Relaxed structures from a DFT study of these cases:
- the reaction Al* + F* + HI(g) → AlI* + HF(g) at a top Al atom (originally bonded to 3 F and 3 O) on fluorinated α-Al2O3(0001), with 10.2 F per nm²
- the reaction AlI* + 2 F* → Al vacancy + AlF2I(g) at a top Al atom (originally bonded to 3 F and 3 O) on fluorinated α-Al2O3(0001), with 10.2 F per nm²
- the reaction Al* + 3 F* → Al vacancy + AlF3(g) at a top Al atom (originally bonded to 3 F and 3 O) on fluorinated α-Al2O3(0001), with 10.2 F per nm²
- the reaction Al* + 3 F* + HI(g) → Al vacancy + AlF2I(g) + HF(g) at a top Al atom (originally bonded to 3 F and 3 O) on fluorinated α-Al2O3(0001), with 10.2 F per nm²
- gaseous AlF2I
- the reaction Al* + F* + SiI4(g) → AlI* + SiFI3(g) at a top Al atom (originally bonded to 3 F and 3 O) on fluorinated α-Al2O3(0001), with 10.2 F per nm²
- the reaction Al* + 3 F* + SiI4(g) → Al vacancy + AlF2I(g) + SiFI3(g) at a top Al atom (originally bonded to 3 F and 3 O) on fluorinated α-Al2O3(0001), with 10.2 F per nm²
- a top Al atom (originally bonded to 3 F and 3 O) carrying 1 I (the surface has 1 F fewer) on fluorinated α-Al2O3(0001), with 10.2 F per nm²

They can include metastable forms and reference structures, such as a clean host or a free molecule. Learned potentials proposed many of the starting structures, and made any amorphous part.

A slab (Al56F27IO70), relaxed in r2SCAN+rVV10 with the first 42 atoms held:
154
Lattice="12.5758 0 0 -6.2879 10.891 0 0 0 30" pbc="T T F"
F 8.126 1.446 6.001
F 3.639 3.002 6.001
F -0.848 4.56 6
F 7.23 6.113 6.001
F 2.74 7.672 6
F -1.755 9.225 6
F 6.331 10.783 6
Al 0.031 0.167 7.603
Al 8.114 1.724 7.604
Al 3.624 3.28 7.603
Al -0.867 4.836 7.604
Al 7.217 6.391 7.604
Al 2.726 7.947 7.604
Al -1.766 9.503 7.603
F 8.436 0.029 8.319
F 3.944 1.584 8.319
F -0.547 3.14 8.318
F 7.538 4.697 8.318
F 3.046 6.253 8.318
F -1.445 7.808 8.318
F 6.639 9.364 8.318
O 11.106 0.622 8.385
O 1.325 1.072 8.357
O 6.614 2.178 8.385
O 9.409 2.628 8.357
O 2.123 3.734 8.385
O 4.918 4.184 8.357
O -2.368 5.29 8.385
O 0.427 5.74 8.357
O 5.716 6.846 8.385
O -4.065 7.295 8.357
O 1.225 8.402 8.385
O 4.02 8.852 8.357
O -3.267 9.957 8.384
O -0.472 10.407 8.357
Al 5.508 1.033 9.221
Al 1.017 2.589 9.221
Al 9.102 4.145 9.221
Al 4.61 5.701 9.221
Al 0.118 7.257 9.221
Al -4.372 8.813 9.221
Al 3.712 10.369 9.221
Al 2.662 0.47 9.542
Al 10.747 2.026 9.543
Al 6.256 3.581 9.543
Al 1.764 5.137 9.543
Al -2.727 6.693 9.542
Al 5.357 8.249 9.543
Al 0.866 9.805 9.543
O 4.289 0.11 10.466
O 6.814 0.526 10.487
O 9.61 0.9 10.467
O -0.203 1.666 10.468
O 2.321 2.082 10.487
O 5.118 2.456 10.466
O 7.883 3.222 10.467
O 10.406 3.638 10.488
O 0.627 4.012 10.467
O 3.39 4.778 10.467
O 5.915 5.194 10.488
O 8.712 5.568 10.467
O -1.101 6.333 10.468
O 1.423 6.749 10.488
O 4.22 7.123 10.468
O 6.984 7.889 10.468
O -3.068 8.305 10.487
O -0.271 8.678 10.466
O 2.492 9.445 10.468
O 5.017 9.861 10.488
O -4.763 10.235 10.467
Al 0.015 0.01 11.296
Al 8.099 1.566 11.295
Al 3.608 3.122 11.294
Al -0.884 4.677 11.296
Al 7.201 6.233 11.296
Al 2.709 7.789 11.296
Al -1.781 9.345 11.294
Al 5.376 1.03 11.821
Al 0.884 2.586 11.821
Al 8.968 4.142 11.821
Al 4.477 5.698 11.821
Al -0.014 7.253 11.82
Al -4.506 8.809 11.821
Al 3.579 10.365 11.821
O 11.153 0.515 12.63
O 1.101 0.929 12.649
O 3.862 1.696 12.645
O 6.663 2.071 12.624
O 9.187 2.485 12.649
O 2.169 3.627 12.628
O 4.694 4.043 12.647
O -2.321 5.182 12.629
O 5.762 6.739 12.63
O 8.288 7.153 12.65
O 1.272 8.294 12.629
O -3.22 9.85 12.628
O -0.695 10.263 12.645
O 8.356 0.139 12.652
O -0.627 3.251 12.652
O 7.456 4.807 12.652
O 0.204 5.597 12.65
O 2.966 6.363 12.653
O -1.525 7.918 12.651
O 3.797 8.709 12.651
O 6.559 9.474 12.652
Al 2.73 0.572 13.577
Al 10.812 2.126 13.581
Al 6.318 3.679 13.581
Al 1.83 5.237 13.58
Al -2.662 6.794 13.58
Al 5.423 8.35 13.581
Al 0.93 9.905 13.579
Al 12.459 0.006 13.891
Al 7.964 1.562 13.889
Al 3.477 3.117 13.888
Al -1.016 4.674 13.891
Al 7.068 6.229 13.89
Al 2.578 7.785 13.892
Al -1.913 9.343 13.888
O 6.852 0.423 14.728
O 2.367 1.977 14.73
O 10.451 3.533 14.736
O 5.959 5.089 14.734
O 1.468 6.645 14.735
O -3.021 8.202 14.733
O 5.061 9.757 14.735
F 9.532 1.014 14.803
O -0.423 1.522 14.763
F 5.048 2.567 14.782
O 7.662 3.079 14.759
F 0.549 4.124 14.807
O 3.169 4.632 14.761
F 8.635 5.681 14.803
O -1.321 6.19 14.762
F 4.142 7.234 14.809
O 6.763 7.745 14.763
F -0.347 8.794 14.802
O 2.27 9.302 14.762
F -4.839 10.347 14.806
O -2.215 10.863 14.754
Al 0.87 2.429 15.516
Al 8.95 3.985 15.517
Al 4.46 5.536 15.519
Al -0.031 7.1 15.516
Al -4.521 8.652 15.518
Al 3.561 10.211 15.516
Al 5.361 0.863 15.552
F 0.86 2.689 17.123
F 8.929 4.261 17.121
F 4.443 5.797 17.126
F -0.048 7.373 17.121
F -4.534 8.917 17.123
F 3.541 10.487 17.12
I 5.338 1.219 17.955

A slab (Al56F27IO70), relaxed in r2SCAN+rVV10 with the first 42 atoms held:
154
Lattice="12.5758 0 0 -6.2879 10.891 0 0 0 30" pbc="T T F"
F 8.126 1.446 6.001
F 3.639 3.002 6.001
F -0.848 4.56 6
F 7.23 6.113 6.001
F 2.74 7.672 6
F -1.755 9.225 6
F 6.331 10.783 6
Al 0.031 0.167 7.603
Al 8.114 1.724 7.604
Al 3.624 3.28 7.603
Al -0.867 4.836 7.604
Al 7.217 6.391 7.604
Al 2.726 7.947 7.604
Al -1.766 9.503 7.603
F 8.436 0.029 8.319
F 3.944 1.584 8.319
F -0.547 3.14 8.318
F 7.538 4.697 8.318
F 3.046 6.253 8.318
F -1.445 7.808 8.318
F 6.639 9.364 8.318
O 11.106 0.622 8.385
O 1.325 1.072 8.357
O 6.614 2.178 8.385
O 9.409 2.628 8.357
O 2.123 3.734 8.385
O 4.918 4.184 8.357
O -2.368 5.29 8.385
O 0.427 5.74 8.357
O 5.716 6.846 8.385
O -4.065 7.295 8.357
O 1.225 8.402 8.385
O 4.02 8.852 8.357
O -3.267 9.957 8.384
O -0.472 10.407 8.357
Al 5.508 1.033 9.221
Al 1.017 2.589 9.221
Al 9.102 4.145 9.221
Al 4.61 5.701 9.221
Al 0.118 7.257 9.221
Al -4.372 8.813 9.221
Al 3.712 10.369 9.221
Al 2.671 0.474 9.545
Al 10.745 2.027 9.536
Al 1.768 5.136 9.543
Al -2.73 6.695 9.539
Al 5.364 8.249 9.534
Al 0.865 9.808 9.543
Al 6.251 3.58 9.553
O 6.992 7.891 10.45
O 4.3 0.115 10.476
O 6.816 0.52 10.497
O 9.608 0.905 10.471
O -0.203 1.674 10.462
O 2.325 2.09 10.491
O 5.122 2.452 10.492
O 7.878 3.221 10.469
O 10.411 3.637 10.486
O 0.624 4.015 10.478
O 3.385 4.776 10.467
O 5.916 5.197 10.477
O 8.714 5.567 10.47
O -1.102 6.334 10.472
O 1.42 6.748 10.49
O 4.223 7.123 10.457
O -3.057 8.305 10.477
O -0.268 8.684 10.477
O 2.493 9.442 10.465
O 5.015 9.861 10.472
O -4.751 10.245 10.462
Al 0.022 0.009 11.284
Al 8.082 1.566 11.308
Al 3.608 3.122 11.326
Al -0.895 4.683 11.293
Al 7.194 6.241 11.299
Al 2.719 7.782 11.283
Al -1.786 9.352 11.294
Al 0.898 2.598 11.808
Al 8.936 4.173 11.82
Al 4.494 5.687 11.811
Al -0.011 7.247 11.82
Al -4.479 8.813 11.813
Al 3.594 10.35 11.794
Al 5.365 1.05 11.878
O 11.187 0.489 12.588
O 9.19 2.523 12.63
O 4.693 4.051 12.628
O -2.312 5.156 12.649
O 2.979 6.366 12.637
O 5.773 6.74 12.605
O 8.305 7.161 12.621
O 1.284 8.291 12.623
O 3.798 8.702 12.637
O 6.566 9.472 12.578
O -3.172 9.85 12.602
O 8.4 0.144 12.663
O 1.081 0.983 12.655
O 3.838 1.668 12.706
O 6.699 2.043 12.683
O -0.634 3.234 12.689
O 2.17 3.614 12.659
O 7.434 4.802 12.652
O 0.208 5.58 12.655
O -1.503 7.911 12.662
O -0.667 10.285 12.71
Al 10.757 2.049 13.409
Al 5.463 8.34 13.529
Al 0.964 9.895 13.526
Al 1.865 5.238 13.556
Al -2.677 6.804 13.615
Al 2.637 0.524 13.663
Al 6.297 3.666 13.673
Al 8.062 1.619 13.945
Al 3.559 3.106 13.934
Al -1.022 4.679 13.892
Al 7.099 6.245 13.891
Al 2.604 7.774 13.88
Al -1.887 9.336 13.88
Al 6.278 10.836 13.894
F 7.015 0.39 14.721
F 5.095 2.744 14.746
F 8.709 5.699 14.671
O 1.476 6.649 14.714
O 6.787 7.78 14.711
O -2.993 8.233 14.739
O 5.072 9.74 14.654
O -4.79 10.44 14.745
F -2.231 10.831 14.734
O 9.654 1.117 14.836
O -0.478 1.528 14.791
O 2.415 2.022 14.84
O 7.707 3.123 14.807
F 0.567 4.125 14.846
O 3.171 4.655 14.758
O 5.985 5.148 14.752
O -1.299 6.188 14.776
F 4.141 7.243 14.813
F -0.326 8.835 14.822
O 2.264 9.293 14.768
O 10.511 3.529 14.905
Al 3.577 10.272 15.328
Al 0.888 2.461 15.425
Al -4.537 8.815 15.442
Al 4.474 5.552 15.513
Al -0.015 7.129 15.491
Al 8.856 4.054 15.75
Al 10.794 2.049 16.072
F -0.121 2.668 16.858
F 9.52 2.811 16.981
F 8.435 5.054 16.994
F 4.362 5.783 17.128
F 0.028 7.329 17.113
F -4.569 8.887 17.087
I 4.306 10.772 17.745

A slab (Al56F27IO70), relaxed in r2SCAN+rVV10 with the first 42 atoms held:
154
Lattice="12.5758 0 0 -6.2879 10.891 0 0 0 30" pbc="T T F"
F 8.126 1.446 6.001
F 3.639 3.002 6.001
F -0.848 4.56 6
F 7.23 6.113 6.001
F 2.74 7.672 6
F -1.755 9.225 6
F 6.331 10.783 6
Al 0.031 0.167 7.603
Al 8.114 1.724 7.604
Al 3.624 3.28 7.603
Al -0.867 4.836 7.604
Al 7.217 6.391 7.604
Al 2.726 7.947 7.604
Al -1.766 9.503 7.603
F 8.436 0.029 8.319
F 3.944 1.584 8.319
F -0.547 3.14 8.318
F 7.538 4.697 8.318
F 3.046 6.253 8.318
F -1.445 7.808 8.318
F 6.639 9.364 8.318
O 11.106 0.622 8.385
O 1.325 1.072 8.357
O 6.614 2.178 8.385
O 9.409 2.628 8.357
O 2.123 3.734 8.385
O 4.918 4.184 8.357
O -2.368 5.29 8.385
O 0.427 5.74 8.357
O 5.716 6.846 8.385
O -4.065 7.295 8.357
O 1.225 8.402 8.385
O 4.02 8.852 8.357
O -3.267 9.957 8.384
O -0.472 10.407 8.357
Al 5.508 1.033 9.221
Al 1.017 2.589 9.221
Al 9.102 4.145 9.221
Al 4.61 5.701 9.221
Al 0.118 7.257 9.221
Al -4.372 8.813 9.221
Al 3.712 10.369 9.221
Al 2.668 0.476 9.544
Al 10.752 2.029 9.536
Al 6.244 3.581 9.547
Al 1.77 5.134 9.546
Al -2.728 6.694 9.538
Al 5.359 8.247 9.541
Al 0.869 9.806 9.537
O 4.298 0.105 10.471
O 6.817 0.516 10.482
O 9.613 0.906 10.469
O -0.206 1.669 10.461
O 2.323 2.082 10.491
O 5.118 2.45 10.477
O 7.873 3.234 10.456
O 10.409 3.65 10.485
O 0.629 4.012 10.472
O 3.386 4.781 10.465
O 5.919 5.195 10.479
O 8.712 5.573 10.479
O -1.109 6.336 10.465
O 1.423 6.756 10.487
O 4.223 7.125 10.468
O 6.992 7.886 10.47
O -3.064 8.3 10.488
O -0.265 8.684 10.472
O 2.499 9.44 10.467
O 5.019 9.864 10.485
O -4.752 10.236 10.466
Al 0.03 0.015 11.287
Al 8.076 1.575 11.272
Al 3.603 3.123 11.34
Al -0.878 4.684 11.291
Al 7.182 6.231 11.305
Al 2.718 7.777 11.303
Al -1.781 9.348 11.286
Al 0.906 2.598 11.835
Al 8.943 4.183 11.806
Al 4.462 5.689 11.827
Al 0.008 7.251 11.808
Al -4.488 8.799 11.822
Al 3.592 10.351 11.796
Al 5.363 1.042 11.852
O 8.383 0.137 12.641
O 11.185 0.499 12.62
O 6.686 2.038 12.636
O 9.172 2.531 12.589
O 4.696 4.056 12.618
O 0.196 5.608 12.615
O 5.769 6.733 12.615
O -1.493 7.922 12.643
O 1.291 8.301 12.632
O 6.571 9.468 12.62
O -3.187 9.843 12.612
O 1.071 0.954 12.653
O 3.851 1.664 12.667
O -0.633 3.222 12.658
O 2.19 3.607 12.65
O 7.454 4.805 12.689
O -2.331 5.15 12.694
O 2.959 6.364 12.665
O 8.316 7.132 12.664
O 3.804 8.709 12.651
O -0.672 10.281 12.7
Al 10.735 2.084 13.398
Al 0.961 9.885 13.534
Al 2.671 0.538 13.583
Al 6.24 3.653 13.634
Al -2.62 6.812 13.571
Al 5.447 8.333 13.558
Al 1.82 5.204 13.651
Al 8.035 1.583 13.868
Al -0.919 4.671 13.898
Al 7.073 6.234 13.899
Al 2.609 7.787 13.906
Al -1.873 9.331 13.877
Al 6.233 10.847 13.901
Al 3.494 3.082 13.975
F 6.998 0.39 14.701
O 9.643 1.181 14.737
F 5.076 2.725 14.718
O 7.638 3.074 14.74
F 0.598 4.282 14.708
O 1.48 6.698 14.748
O 6.792 7.773 14.716
O -2.996 8.219 14.715
O 5.067 9.723 14.706
F -2.236 10.803 14.727
O 2.442 1.922 14.791
O 10.557 3.467 14.798
O 3.189 4.652 14.773
O 5.985 5.13 14.766
O -1.324 6.187 14.769
F 4.157 7.239 14.822
F -0.321 8.829 14.813
O 2.3 9.34 14.789
O -4.815 10.483 14.844
O -0.388 1.383 15.044
F 8.635 5.602 15.023
Al 3.596 10.376 15.321
Al 8.942 3.917 15.418
Al 4.472 5.537 15.529
Al -0.028 7.101 15.518
Al -4.522 8.776 15.461
Al 1.284 1.257 15.898
Al 10.824 2.012 16.129
F 10.335 0.317 16.839
F 9.327 2.994 16.847
F 4.451 5.779 17.146
F -0.058 7.353 17.131
F -4.529 8.591 17.09
F 1.76 0.593 17.326
I -0.12 3.082 17.783

A slab (Al56F27IO70), relaxed in r2SCAN+rVV10 with the first 42 atoms held:
154
Lattice="12.5758 0 0 -6.2879 10.891 0 0 0 30" pbc="T T F"
F 8.126 1.446 6.001
F 3.639 3.002 6.001
F -0.848 4.56 6
F 7.23 6.113 6.001
F 2.74 7.672 6
F -1.755 9.225 6
F 6.331 10.783 6
Al 0.031 0.167 7.603
Al 8.114 1.724 7.604
Al 3.624 3.28 7.603
Al -0.867 4.836 7.604
Al 7.217 6.391 7.604
Al 2.726 7.947 7.604
Al -1.766 9.503 7.603
F 8.436 0.029 8.319
F 3.944 1.584 8.319
F -0.547 3.14 8.318
F 7.538 4.697 8.318
F 3.046 6.253 8.318
F -1.445 7.808 8.318
F 6.639 9.364 8.318
O 11.106 0.622 8.385
O 1.325 1.072 8.357
O 6.614 2.178 8.385
O 9.409 2.628 8.357
O 2.123 3.734 8.385
O 4.918 4.184 8.357
O -2.368 5.29 8.385
O 0.427 5.74 8.357
O 5.716 6.846 8.385
O -4.065 7.295 8.357
O 1.225 8.402 8.385
O 4.02 8.852 8.357
O -3.267 9.957 8.384
O -0.472 10.407 8.357
Al 5.508 1.033 9.221
Al 1.017 2.589 9.221
Al 9.102 4.145 9.221
Al 4.61 5.701 9.221
Al 0.118 7.257 9.221
Al -4.372 8.813 9.221
Al 3.712 10.369 9.221
Al 2.668 0.476 9.543
Al 10.75 2.029 9.538
Al 6.247 3.581 9.549
Al 1.769 5.135 9.545
Al -2.729 6.693 9.539
Al 5.358 8.247 9.54
Al 0.869 9.808 9.537
O 4.298 0.107 10.469
O 6.817 0.518 10.488
O 9.612 0.905 10.472
O -0.205 1.671 10.459
O 2.323 2.083 10.49
O 5.121 2.451 10.479
O 7.877 3.23 10.465
O 10.408 3.647 10.487
O 0.629 4.012 10.471
O 3.387 4.779 10.464
O 5.92 5.194 10.48
O 8.711 5.572 10.478
O -1.11 6.336 10.465
O 1.421 6.753 10.482
O 4.222 7.123 10.465
O 6.99 7.886 10.47
O -3.066 8.302 10.489
O -0.268 8.685 10.469
O 2.496 9.443 10.464
O 5.02 9.863 10.484
O -4.753 10.237 10.465
Al 0.028 0.017 11.281
Al 8.082 1.573 11.292
Al 3.604 3.123 11.336
Al -0.88 4.681 11.291
Al 7.185 6.229 11.304
Al 2.714 7.777 11.295
Al -1.781 9.351 11.283
Al 0.903 2.603 11.833
Al 8.948 4.173 11.814
Al 4.46 5.689 11.826
Al 0 7.249 11.805
Al -4.492 8.801 11.818
Al 3.59 10.351 11.797
Al 5.373 1.047 11.852
O 11.18 0.502 12.615
O 1.071 0.954 12.647
O 6.696 2.038 12.649
O 9.185 2.522 12.616
O 4.698 4.056 12.621
O 0.194 5.608 12.615
O 5.767 6.735 12.615
O -1.5 7.927 12.642
O 1.282 8.297 12.615
O 3.799 8.703 12.635
O 6.57 9.468 12.623
O -3.195 9.849 12.613
O 8.391 0.141 12.653
O 3.857 1.669 12.661
O -0.632 3.227 12.657
O 2.19 3.609 12.651
O 7.457 4.804 12.693
O -2.332 5.159 12.688
O 2.954 6.358 12.66
O 8.309 7.137 12.663
O -0.677 10.284 12.698
Al 10.759 2.078 13.437
Al 0.958 9.883 13.527
Al 2.674 0.549 13.563
Al 6.25 3.651 13.639
Al -2.629 6.817 13.57
Al 5.432 8.334 13.555
Al 1.816 5.199 13.656
Al 8.053 1.58 13.904
Al -0.92 4.683 13.891
Al 7.067 6.242 13.896
Al 2.595 7.777 13.887
Al -1.878 9.335 13.876
Al 6.207 10.846 13.887
Al 3.508 3.095 13.967
F 6.992 0.386 14.703
F 5.081 2.725 14.719
F 0.588 4.28 14.722
O 1.472 6.692 14.742
O 6.785 7.781 14.724
O -3.011 8.23 14.715
O 5.045 9.73 14.683
F -2.251 10.808 14.724
O 9.65 1.171 14.833
O 2.45 1.933 14.776
O 7.645 3.08 14.759
O 10.539 3.492 14.776
O 3.192 4.656 14.776
O 5.985 5.134 14.766
O -1.33 6.197 14.766
F 4.152 7.247 14.802
F -0.335 8.831 14.809
O 2.27 9.318 14.752
O -4.84 10.517 14.869
O -0.41 1.435 14.976
F 8.628 5.641 15.002
Al 8.935 3.963 15.415
Al 3.557 10.324 15.355
Al 4.472 5.553 15.526
Al -0.031 7.109 15.515
Al -4.535 8.794 15.454
Al 1.231 1.288 15.807
Al 10.883 2.171 16.146
F 9.394 3.202 16.891
F -0.53 2.935 17.066
F 4.468 5.855 17.133
F -0.068 7.375 17.125
F -4.52 8.756 17.094
F 1.386 1.024 17.408
I 10.309 0.026 17.796

A slab (Al56F27IO70), relaxed in r2SCAN+rVV10 with the first 42 atoms held:
154
Lattice="12.5758 0 0 -6.2879 10.891 0 0 0 30" pbc="T T F"
F 8.126 1.446 6.001
F 3.639 3.002 6.001
F -0.848 4.56 6
F 7.23 6.113 6.001
F 2.74 7.672 6
F -1.755 9.225 6
F 6.331 10.783 6
Al 0.031 0.167 7.603
Al 8.114 1.724 7.604
Al 3.624 3.28 7.603
Al -0.867 4.836 7.604
Al 7.217 6.391 7.604
Al 2.726 7.947 7.604
Al -1.766 9.503 7.603
F 8.436 0.029 8.319
F 3.944 1.584 8.319
F -0.547 3.14 8.318
F 7.538 4.697 8.318
F 3.046 6.253 8.318
F -1.445 7.808 8.318
F 6.639 9.364 8.318
O 11.106 0.622 8.385
O 1.325 1.072 8.357
O 6.614 2.178 8.385
O 9.409 2.628 8.357
O 2.123 3.734 8.385
O 4.918 4.184 8.357
O -2.368 5.29 8.385
O 0.427 5.74 8.357
O 5.716 6.846 8.385
O -4.065 7.295 8.357
O 1.225 8.402 8.385
O 4.02 8.852 8.357
O -3.267 9.957 8.384
O -0.472 10.407 8.357
Al 5.508 1.033 9.221
Al 1.017 2.589 9.221
Al 9.102 4.145 9.221
Al 4.61 5.701 9.221
Al 0.118 7.257 9.221
Al -4.372 8.813 9.221
Al 3.712 10.369 9.221
Al 2.668 0.476 9.544
Al 10.749 2.028 9.536
Al 1.771 5.135 9.542
Al -2.729 6.694 9.539
Al 5.36 8.246 9.539
Al 0.867 9.808 9.538
Al 6.246 3.58 9.553
O 4.297 0.11 10.473
O 6.817 0.519 10.492
O 9.609 0.905 10.469
O -0.206 1.672 10.453
O 2.325 2.085 10.49
O 5.12 2.451 10.487
O 7.877 3.229 10.47
O 10.407 3.647 10.487
O 0.632 4.014 10.466
O 3.388 4.779 10.465
O 5.921 5.193 10.481
O 8.712 5.571 10.48
O -1.11 6.338 10.464
O 1.422 6.754 10.481
O 4.223 7.122 10.465
O 6.992 7.884 10.468
O -3.065 8.302 10.49
O -0.27 8.687 10.471
O 2.495 9.442 10.465
O 5.019 9.859 10.476
O -4.753 10.235 10.461
Al 0.026 0.016 11.273
Al 8.082 1.571 11.294
Al 3.602 3.125 11.344
Al -0.876 4.681 11.281
Al 7.186 6.229 11.305
Al 2.715 7.775 11.293
Al -1.785 9.355 11.289
Al 0.909 2.6 11.828
Al 8.951 4.173 11.816
Al 4.463 5.686 11.825
Al -0.001 7.255 11.804
Al -4.488 8.803 11.819
Al 3.589 10.347 11.791
Al 5.364 1.052 11.865
O 11.178 0.487 12.592
O 1.07 0.953 12.632
O 9.194 2.522 12.625
O -0.628 3.234 12.641
O 2.189 3.614 12.647
O 4.699 4.056 12.626
O 0.197 5.613 12.61
O 5.769 6.73 12.616
O -1.499 7.932 12.645
O 1.281 8.301 12.618
O 3.797 8.7 12.635
O 6.567 9.459 12.609
O -3.196 9.852 12.616
O 8.394 0.142 12.658
O 3.845 1.669 12.684
O 6.697 2.041 12.664
O 7.462 4.801 12.703
O -2.332 5.162 12.69
O 2.955 6.359 12.659
O 8.311 7.136 12.664
O -0.677 10.29 12.706
Al 10.787 2.062 13.417
Al 5.436 8.33 13.549
Al 0.957 9.888 13.528
Al 2.643 0.551 13.611
Al 1.819 5.203 13.648
Al -2.63 6.826 13.573
Al 6.251 3.653 13.651
Al 8.059 1.586 13.909
Al -0.916 4.693 13.872
Al 7.071 6.244 13.9
Al 2.596 7.779 13.885
Al -1.887 9.348 13.881
Al 6.224 10.828 13.87
Al 3.498 3.091 13.975
F 6.999 0.389 14.709
F 5.077 2.732 14.732
F 0.587 4.285 14.715
O 1.47 6.694 14.737
O 6.785 7.784 14.719
O -3.013 8.236 14.718
O 5.044 9.726 14.673
F -2.257 10.82 14.736
O 9.645 1.173 14.845
O 2.402 1.966 14.797
O 7.661 3.082 14.788
O -2.01 3.493 14.775
O 3.188 4.659 14.776
O 5.99 5.134 14.773
O -1.329 6.196 14.766
F 4.149 7.243 14.808
F -0.339 8.836 14.818
O 2.27 9.318 14.758
O -4.846 10.52 14.848
O -0.446 1.427 14.867
F 8.638 5.638 15.017
Al 3.563 10.324 15.341
Al 8.965 3.965 15.419
Al 4.473 5.55 15.524
Al -0.033 7.117 15.507
Al -4.542 8.817 15.454
Al 1.133 1.449 15.863
Al 10.912 2.151 16.087
F -0.202 2.713 16.845
F 9.533 3.229 16.903
F 4.46 5.807 17.139
F -0.064 7.341 17.125
F -4.536 8.694 17.092
F 1.492 0.853 17.35
I 10.38 0.072 17.783
